Relaxed structures: F-43m LiAlGe(110) on Ia-3 La2O3(110)

4 cells of LiAlGe(110) on 1 of La2O3(110), with [1-11] along [1-1-1]; the film is strained by −4.8% and −4.8% in the plane and +1.8% along its normal. The learned potential PET-MAD placed the film on the substrate, for up to three pairs of terminations. DFT then relaxed up to 6 Å on each side of the interface, with the rest of the substrate held and the rest of the film rigid, and the same atoms of each slab alone.

The interface (44 Al, 44 Ge, 40 La, 44 Li and 60 O atoms), relaxed in r2SCAN+rVV10:
232
Lattice="9.8162 0 0 -3.2721 9.2548 0 0 0 56" pbc="T T F"
La 4.711 0.272 7.024
O 4.1 2.507 7.036
O 0.89 4.561 6.967
O 7.115 6.402 7.168
La 4.948 6.988 7.229
O 2.652 7.501 7.247
La 1.665 2.4 7.255
La -1.365 4.477 7.414
O -0.659 2.122 7.505
O 2.568 0.045 7.579
La 1.816 5.771 8.744
O 5.628 8.332 8.911
O 5.627 0.937 8.997
O 4.325 5.663 8.951
La -1.796 7.83 9.034
La 4.753 3.272 9.131
O 7.13 3.611 9.226
O -0.551 5.779 9.228
La 8.031 1.32 9.342
O 2.262 3.368 9.275
O -0.788 9.168 10.826
O 2.236 6.903 10.891
La 4.723 7.082 10.923
O -0.532 2.456 11.049
La 4.898 0.006 11.129
La -1.616 4.638 11.129
O 7.094 6.813 11.179
La 1.826 2.185 11.339
O 4.312 2.358 11.338
O 7.343 0.053 11.421
La -1.45 7.966 12.88
O 7.095 3.458 12.951
O -0.551 5.642 13.04
O 4.314 5.945 12.965
La 8.367 1.421 13.108
La 1.822 6.048 13.108
O 2.231 3.675 13.176
O 0.895 0.901 13.266
La 4.722 3.602 13.337
O 0.895 8.362 13.251
O 4.167 9.246 14.812
La 7.994 4.759 14.884
O -2.488 7.166 14.901
O 4.056 2.019 15.022
La 1.636 2.314 15.112
La 4.908 6.941 15.112
O -0.784 2.609 15.202
O 2.488 6.716 15.323
La 1.822 9.123 15.34
O 5.649 4.636 15.412
La 8.367 1.025 16.887
O 1.041 0.953 17.048
O 2.377 3.726 16.958
O -0.895 5.52 16.973
La 4.722 3.207 17.116
La -1.823 7.834 17.116
O 0.551 8.241 17.184
O 5.993 1.169 17.273
La 1.45 5.916 17.344
O 5.503 7.937 17.259
O 5.76 4.558 18.819
O 8.775 2.271 18.909
La 1.45 2.446 18.891
O 2.721 7.071 19.03
La 4.908 0 19.119
La -1.636 4.627 19.119
O 3.823 2.184 19.209
La 5.095 6.809 19.348
O -2.231 6.984 19.33
O 0.784 4.697 19.42
O 1.06 1.347 21.018
La 5.077 3.335 20.968
O 0.551 8.085 20.997
O 5.966 1.027 21.088
La 8.332 1.385 21.084
La 1.814 6.044 21.13
O 4.165 5.579 21.2
O 5.513 8.288 21.188
O 7.484 3.759 21.257
La -1.833 8.218 21.341
O 3.903 2.386 22.843
O 0.845 4.606 22.931
La 4.671 0.14 22.959
La 1.577 2.247 23.126
O 7.325 6.679 23.111
La 4.838 6.851 23.093
O 2.496 7.341 23.166
O 9.077 1.856 23.28
La -1.544 4.463 23.34
O -0.966 9.207 23.398
O 3.953 5.091 24.012
O 6.803 3.158 24.272
La 1.841 5.729 24.875
La 7.852 1.235 25.126
La 4.687 3.259 25.108
La -1.854 7.889 25.111
O 5.552 0.959 25.342
O -0.357 6.307 25.902
O 5.984 8.736 25.975
O 2.718 4.056 26.195
Ge 6.201 5.427 27.034
Al 5.197 0.511 27.067
Ge 2.777 0.667 27.119
Ge -0.406 3.022 27.093
Ge 2.888 7.561 27.198
Li 0.329 0.663 27.291
Al -1.124 5.366 27.263
Li 0.426 7.529 27.27
Al 5.309 7.69 27.311
Al 2.015 2.994 27.414
Li 3.68 5.245 27.37
Li 7.075 3.278 27.57
Ge 6.122 1.862 29.244
Li 3.664 1.806 29.328
Li 6.963 6.469 29.329
Li 3.655 8.776 29.341
Al 8.616 1.888 29.361
Li 0.382 4.161 29.382
Al 5.348 4.246 29.36
Ge -0.376 6.507 29.417
Al 2.103 6.518 29.404
Al -1.203 8.846 29.363
Ge 6.14 8.812 29.433
Ge 2.87 4.161 29.49
Li 0.41 0.693 31.535
Ge 2.882 0.713 31.524
Al 5.344 0.747 31.498
Ge -0.4 3.03 31.521
Li 6.938 3.001 31.492
Al -1.193 5.371 31.536
Ge 6.155 5.35 31.52
Li 0.416 7.634 31.54
Ge 2.887 7.673 31.536
Al 5.348 7.687 31.544
Al 2.079 3.041 31.572
Li 3.682 5.327 31.564
Li 3.682 1.854 33.673
Ge 6.155 1.88 33.672
Al 8.625 1.901 33.673
Li 0.409 4.168 33.673
Ge 2.883 4.193 33.672
Al 5.353 4.215 33.673
Ge -0.389 6.507 33.672
Al 2.081 6.528 33.673
Li 6.954 6.481 33.673
Al -1.191 8.842 33.673
Li 3.682 8.795 33.673
Ge 6.155 8.821 33.672
Li 0.409 0.697 35.815
Ge 2.883 0.723 35.815
Al 5.353 0.744 35.815
Ge -0.389 3.036 35.815
Li 6.954 3.011 35.815
Al 2.081 3.058 35.815
Li 3.681 5.324 35.815
Al -1.191 5.371 35.815
Ge 6.155 5.35 35.815
Li 0.409 7.638 35.815
Ge 2.883 7.664 35.815
Al 5.353 7.685 35.815
Li 3.682 1.854 37.957
Ge 6.155 1.88 37.956
Al 8.625 1.901 37.957
Li 0.409 4.168 37.957
Ge 2.883 4.193 37.956
Al 5.353 4.215 37.957
Ge -0.389 6.507 37.956
Al 2.081 6.528 37.957
Li 6.954 6.481 37.957
Al -1.191 8.842 37.957
Li 3.682 8.795 37.957
Ge 6.155 8.821 37.956
Li 0.409 0.697 40.099
Ge 2.883 0.723 40.098
Al 5.353 0.744 40.099
Ge -0.389 3.036 40.098
Li 6.954 3.011 40.099
Al 2.081 3.058 40.099
Li 3.681 5.324 40.099
Al -1.191 5.371 40.099
Ge 6.155 5.35 40.098
Li 0.409 7.638 40.099
Ge 2.883 7.664 40.098
Al 5.353 7.685 40.099
Li 3.682 1.854 42.241
Ge 6.155 1.88 42.24
Al 8.625 1.901 42.241
Li 0.409 4.168 42.241
Ge 2.883 4.193 42.24
Al 5.353 4.215 42.241
Ge -0.389 6.507 42.24
Al 2.081 6.528 42.241
Li 6.954 6.481 42.241
Al -1.191 8.842 42.241
Li 3.682 8.795 42.241
Ge 6.155 8.821 42.24
Li 0.405 0.688 44.387
Ge 2.879 0.714 44.37
Al 5.353 0.74 44.377
Ge -0.393 3.028 44.37
Li 6.949 3.002 44.387
Al 2.08 3.054 44.377
Li 3.677 5.315 44.387
Ge 6.151 5.342 44.37
Al -1.192 5.368 44.377
Li 0.405 7.629 44.387
Ge 2.879 7.655 44.37
Al 5.353 7.682 44.377
Li 3.697 1.874 46.481
Ge 6.178 1.908 46.522
Li 0.425 4.187 46.481
Ge 2.906 4.222 46.522
Ge -0.367 6.535 46.522
Li 6.97 6.501 46.481
Li 3.697 8.815 46.481
Ge 6.178 8.849 46.522
Al 8.664 1.954 46.609
Al 5.392 4.267 46.609
Al 2.12 6.581 46.609
Al -1.152 8.895 46.609
Al 5.116 0.409 48.202
Al 1.844 2.722 48.202
Al -1.428 5.036 48.202
Al 5.116 7.35 48.202
Ge 2.822 0.637 48.839
Ge -0.45 2.951 48.839
Ge 6.095 5.264 48.839
Ge 2.822 7.578 48.839
Li 0.265 0.488 49.044
Li 6.809 2.801 49.044
Li 3.537 5.115 49.044
Li 0.265 7.429 49.044

The strained slab of F-43m LiAlGe(110) alone (44 Al, 44 Ge and 44 Li atoms), relaxed in r2SCAN+rVV10:
132
Lattice="9.8162 0 0 -3.2721 9.2548 0 0 0 35.84" pbc="T T F"
Li 0.29 0.518 6.813
Li 6.834 2.833 6.813
Li 3.562 5.146 6.812
Li 0.29 7.46 6.813
Ge 2.846 0.663 7.003
Ge -0.426 2.976 7.003
Ge 6.118 5.29 7.003
Ge 2.846 7.604 7.003
Al 5.147 0.446 7.648
Al 1.875 2.76 7.648
Al -1.397 5.074 7.648
Al 5.147 7.387 7.648
Ge 6.202 1.938 9.334
Al 8.68 1.972 9.275
Ge 2.93 4.252 9.334
Al 5.408 4.286 9.275
Ge -0.343 6.566 9.334
Al 2.136 6.6 9.275
Al -1.136 8.913 9.275
Ge 6.202 8.879 9.334
Li 3.728 1.91 9.427
Li 0.456 4.224 9.427
Li 7 6.538 9.427
Li 3.728 8.851 9.427
Li 0.429 0.715 11.496
Ge 2.9 0.74 11.494
Al 5.373 0.766 11.51
Li 6.973 3.029 11.496
Ge -0.372 3.054 11.494
Al 2.101 3.08 11.51
Li 3.701 5.342 11.496
Al -1.171 5.393 11.51
Ge 6.172 5.367 11.494
Li 0.429 7.656 11.496
Ge 2.9 7.681 11.494
Al 5.373 7.707 11.51
Li 3.705 1.881 13.641
Ge 6.179 1.907 13.64
Al 8.649 1.928 13.64
Li 0.433 4.195 13.641
Ge 2.907 4.221 13.64
Al 5.377 4.242 13.64
Ge -0.365 6.534 13.64
Li 6.977 6.508 13.641
Al 2.104 6.556 13.64
Li 3.705 8.822 13.641
Ge 6.179 8.848 13.64
Al -1.168 8.869 13.64
Li 0.433 0.724 15.783
Ge 2.907 0.75 15.782
Al 5.377 0.771 15.782
Li 6.977 3.038 15.783
Ge -0.365 3.064 15.782
Al 2.104 3.085 15.782
Al -1.168 5.399 15.782
Li 3.705 5.352 15.783
Ge 6.179 5.377 15.782
Li 0.433 7.665 15.783
Ge 2.907 7.691 15.782
Al 5.377 7.712 15.782
Li 3.705 1.881 17.925
Ge 6.179 1.907 17.924
Al 8.649 1.928 17.924
Li 0.433 4.195 17.925
Ge 2.907 4.221 17.924
Al 5.377 4.242 17.924
Ge -0.365 6.534 17.924
Li 6.977 6.508 17.925
Al 2.104 6.556 17.924
Li 3.705 8.822 17.925
Ge 6.179 8.848 17.924
Al -1.168 8.869 17.924
Li 0.433 0.724 20.067
Ge 2.907 0.75 20.066
Al 5.377 0.771 20.066
Li 6.977 3.038 20.067
Ge -0.365 3.064 20.066
Al 2.104 3.085 20.066
Al -1.168 5.399 20.066
Li 3.705 5.352 20.067
Ge 6.179 5.377 20.066
Li 0.433 7.665 20.067
Ge 2.907 7.691 20.066
Al 5.377 7.712 20.066
Li 3.705 1.881 22.209
Ge 6.179 1.907 22.208
Al 8.649 1.928 22.208
Li 0.433 4.195 22.209
Ge 2.907 4.221 22.208
Al 5.377 4.242 22.208
Ge -0.365 6.534 22.208
Li 6.977 6.508 22.209
Al 2.104 6.556 22.208
Li 3.705 8.822 22.209
Ge 6.179 8.848 22.208
Al -1.168 8.869 22.208
Ge 2.902 0.742 24.337
Al 5.376 0.768 24.345
Ge -0.37 3.055 24.337
Al 2.104 3.082 24.345
Al -1.168 5.395 24.345
Ge 6.174 5.369 24.337
Ge 2.902 7.683 24.337
Al 5.376 7.709 24.345
Li 0.429 0.715 24.355
Li 6.973 3.029 24.355
Li 3.701 5.343 24.355
Li 0.429 7.656 24.355
Li 3.721 1.901 26.449
Li 0.449 4.215 26.449
Li 6.993 6.528 26.449
Li 3.721 8.842 26.449
Ge 6.201 1.935 26.49
Ge 2.929 4.249 26.49
Ge -0.343 6.563 26.49
Ge 6.201 8.877 26.49
Al 8.687 1.981 26.576
Al 5.415 4.295 26.576
Al 2.143 6.608 26.576
Al -1.129 8.922 26.576
Al 5.139 0.436 28.169
Al 1.867 2.75 28.169
Al -1.405 5.063 28.169
Al 5.139 7.377 28.169
Ge 2.846 0.664 28.806
Ge -0.426 2.978 28.806
Ge 6.118 5.292 28.806
Ge 2.846 7.605 28.806
Li 0.289 0.515 29.012
Li 6.833 2.829 29.012
Li 3.561 5.142 29.012
Li 0.289 7.456 29.012

The interface (44 Al, 44 Ge, 40 La, 44 Li and 60 O atoms), relaxed in r2SCAN+rVV10:
232
Lattice="9.8162 0 0 -3.2721 9.2548 0 0 0 56" pbc="T T F"
O 5.573 0.933 7.001
La 1.867 5.608 6.95
O 5.866 8.563 7.046
O 4.21 5.542 7.133
La 4.71 3.201 7.19
O -0.43 5.976 7.241
La -1.835 7.83 7.157
La 7.859 1.274 7.352
O 2.182 3.456 7.353
O 6.941 3.511 7.448
La 4.751 7.072 8.748
O -0.828 9.176 8.666
O 2.235 6.875 8.831
O -0.577 2.401 8.976
La -1.573 4.601 8.971
La 1.604 9.248 9.022
O 7.155 6.83 9.071
O 7.274 0.117 9.318
La 1.767 2.192 9.283
O 4.268 2.349 9.303
O 7.106 3.474 10.894
O 4.337 5.976 10.883
La -1.453 7.955 10.862
O -0.543 5.659 11.004
La 8.341 1.429 11.059
O 2.224 3.686 11.132
La 1.822 6.041 11.06
O 0.886 0.883 11.211
O 0.866 8.359 11.196
La 4.739 3.617 11.269
O 4.167 9.246 12.741
La 7.994 4.759 12.812
O -2.488 7.166 12.83
O 4.056 2.019 12.951
La 1.636 2.314 13.041
La 4.908 6.941 13.041
O -0.784 2.609 13.13
O 5.649 4.636 13.341
O 2.488 6.716 13.252
La 1.822 9.123 13.269
La 8.367 1.025 14.816
O 2.377 3.726 14.887
O -0.895 5.52 14.902
O 1.041 0.953 14.977
La 4.722 3.207 15.045
La -1.823 7.834 15.045
O 0.551 8.241 15.113
O 5.993 1.169 15.202
O 5.503 7.937 15.187
La 1.45 5.916 15.273
O 5.76 4.558 16.748
O 8.775 2.271 16.838
La 1.45 2.446 16.82
La 4.908 0 17.048
La -1.636 4.627 17.048
O 2.721 7.071 16.959
O 3.823 2.184 17.138
O 0.784 4.697 17.349
La 5.095 6.809 17.277
O -2.231 6.984 17.259
La 5.095 3.339 18.824
O 1.041 1.318 18.909
O 0.551 8.085 18.895
O 5.993 1.014 18.984
La 8.367 1.421 19.052
La 1.822 6.048 19.052
O 5.503 8.302 19.12
O 7.439 3.735 19.195
O 4.167 5.529 19.209
La -1.823 8.23 19.28
O 0.858 4.573 20.728
La 4.765 0.124 20.862
O 4.099 2.522 20.904
O 7.306 6.668 20.978
O 2.501 7.225 21.039
La 1.674 2.293 21.063
La 4.884 6.957 21.068
La -1.472 4.513 21.276
O -0.893 9.221 21.285
O 9.012 2.046 21.368
La 1.827 5.617 22.774
O 4.388 5.504 22.915
O 5.783 0.994 22.979
La -1.816 7.929 23.01
O 5.634 8.363 23.079
La 4.751 3.194 23.172
O 2.295 3.277 23.176
O 7.159 3.679 23.195
O -0.586 5.886 23.184
La 8.07 1.394 23.408
O 2.434 7.32 24.038
O 2.51 0.254 24.218
La 4.615 7.009 24.825
O -0.427 2.75 24.916
La -1.529 4.732 25.01
La 1.484 9.122 24.951
La 1.804 2.186 25.181
O 4.139 2.148 25.478
O 6.657 6.179 25.93
O 3.487 8.58 26.151
Li -0.666 2.452 26.9
Ge 3.385 4.88 27.059
Ge 0.052 7.07 27.071
Ge 0.112 0.174 27.167
Al 4.415 2.639 27.188
Ge 6.798 2.638 27.213
Li 5.873 4.953 27.191
Al -2.452 7.114 27.308
Li 2.627 7.307 27.279
Al 7.497 0.29 27.43
Li -0.815 9.238 27.531
Al 1.081 5.004 27.654
Al 0.894 1.28 29.347
Ge 3.406 1.323 29.295
Li 5.878 1.417 29.366
Ge 0.107 3.617 29.404
Li 2.639 3.637 29.369
Al 7.453 3.635 29.398
Al 4.134 5.948 29.396
Li -0.77 6.003 29.401
Ge 6.6 5.952 29.44
Al 0.91 8.204 29.396
Li 5.853 8.309 29.399
Ge 3.37 8.299 29.483
Ge 0.107 0.185 31.549
Li 2.577 0.206 31.512
Al 4.19 2.446 31.528
Li -0.695 2.51 31.548
Ge 3.367 4.781 31.536
Ge 0.08 7.102 31.542
Al 7.448 0.156 31.586
Ge 6.654 2.489 31.557
Al 0.913 4.777 31.56
Li 5.84 4.82 31.556
Al -2.399 7.098 31.559
Li 2.567 7.137 31.571
Al 0.898 1.299 33.692
Ge 3.367 1.321 33.692
Li 5.839 1.348 33.693
Ge 0.095 3.635 33.692
Al 7.442 3.613 33.692
Li 2.567 3.662 33.693
Al 4.17 5.926 33.692
Ge 6.639 5.948 33.692
Li -0.705 5.976 33.693
Al 0.898 8.24 33.692
Ge 3.367 8.262 33.692
Li 5.839 8.289 33.693
Al 7.442 0.142 35.834
Ge 0.095 0.164 35.834
Li 2.567 0.191 35.835
Li -0.705 2.505 35.835
Al 4.17 2.456 35.834
Ge 6.639 2.478 35.834
Al 0.898 4.769 35.834
Ge 3.367 4.792 35.834
Li 5.839 4.819 35.835
Al -2.374 7.083 35.834
Ge 0.095 7.105 35.834
Li 2.567 7.132 35.835
Al 0.898 1.299 37.977
Ge 3.367 1.321 37.976
Li 5.839 1.348 37.977
Ge 0.095 3.635 37.976
Al 7.442 3.613 37.977
Li 2.567 3.662 37.977
Al 4.17 5.926 37.977
Ge 6.639 5.948 37.976
Li -0.705 5.976 37.977
Al 0.898 8.24 37.977
Ge 3.367 8.262 37.976
Li 5.839 8.289 37.977
Al 7.442 0.142 40.118
Ge 0.095 0.164 40.118
Li 2.567 0.191 40.119
Li -0.705 2.505 40.119
Al 4.17 2.456 40.118
Ge 6.639 2.478 40.118
Al 0.898 4.769 40.118
Ge 3.367 4.792 40.118
Li 5.839 4.819 40.119
Al -2.374 7.083 40.118
Ge 0.095 7.105 40.118
Li 2.567 7.132 40.119
Al 0.898 1.299 42.26
Ge 3.367 1.321 42.26
Li 5.839 1.348 42.261
Ge 0.095 3.635 42.26
Al 7.442 3.613 42.26
Li 2.567 3.662 42.261
Al 4.17 5.926 42.26
Ge 6.639 5.948 42.26
Li -0.705 5.976 42.261
Al 0.898 8.24 42.26
Ge 3.367 8.262 42.26
Li 5.839 8.289 42.261
Al 7.446 0.144 44.397
Ge 0.101 0.171 44.39
Li 2.574 0.198 44.407
Li -0.698 2.512 44.407
Al 4.173 2.458 44.397
Ge 6.646 2.485 44.39
Al 0.901 4.771 44.397
Ge 3.373 4.799 44.39
Li 5.846 4.826 44.407
Al -2.371 7.085 44.397
Ge 0.101 7.112 44.39
Li 2.574 7.139 44.407
Ge 3.348 1.29 46.542
Li 5.825 1.327 46.501
Ge 0.076 3.604 46.542
Li 2.553 3.64 46.501
Ge 6.62 5.918 46.542
Li -0.719 5.954 46.501
Ge 3.348 8.232 46.542
Li 5.825 8.268 46.501
Al 0.861 1.245 46.628
Al 7.405 3.559 46.628
Al 4.133 5.872 46.628
Al 0.861 8.186 46.628
Al 7.679 0.478 48.222
Al 4.407 2.791 48.222
Al 1.135 5.105 48.222
Al -2.137 7.419 48.222
Ge 0.156 0.25 48.858
Ge 6.7 2.564 48.858
Ge 3.428 4.878 48.858
Ge 0.156 7.191 48.858
Li 2.716 0.397 49.064
Li -0.556 2.711 49.064
Li 5.988 5.025 49.064
Li 2.716 7.338 49.064
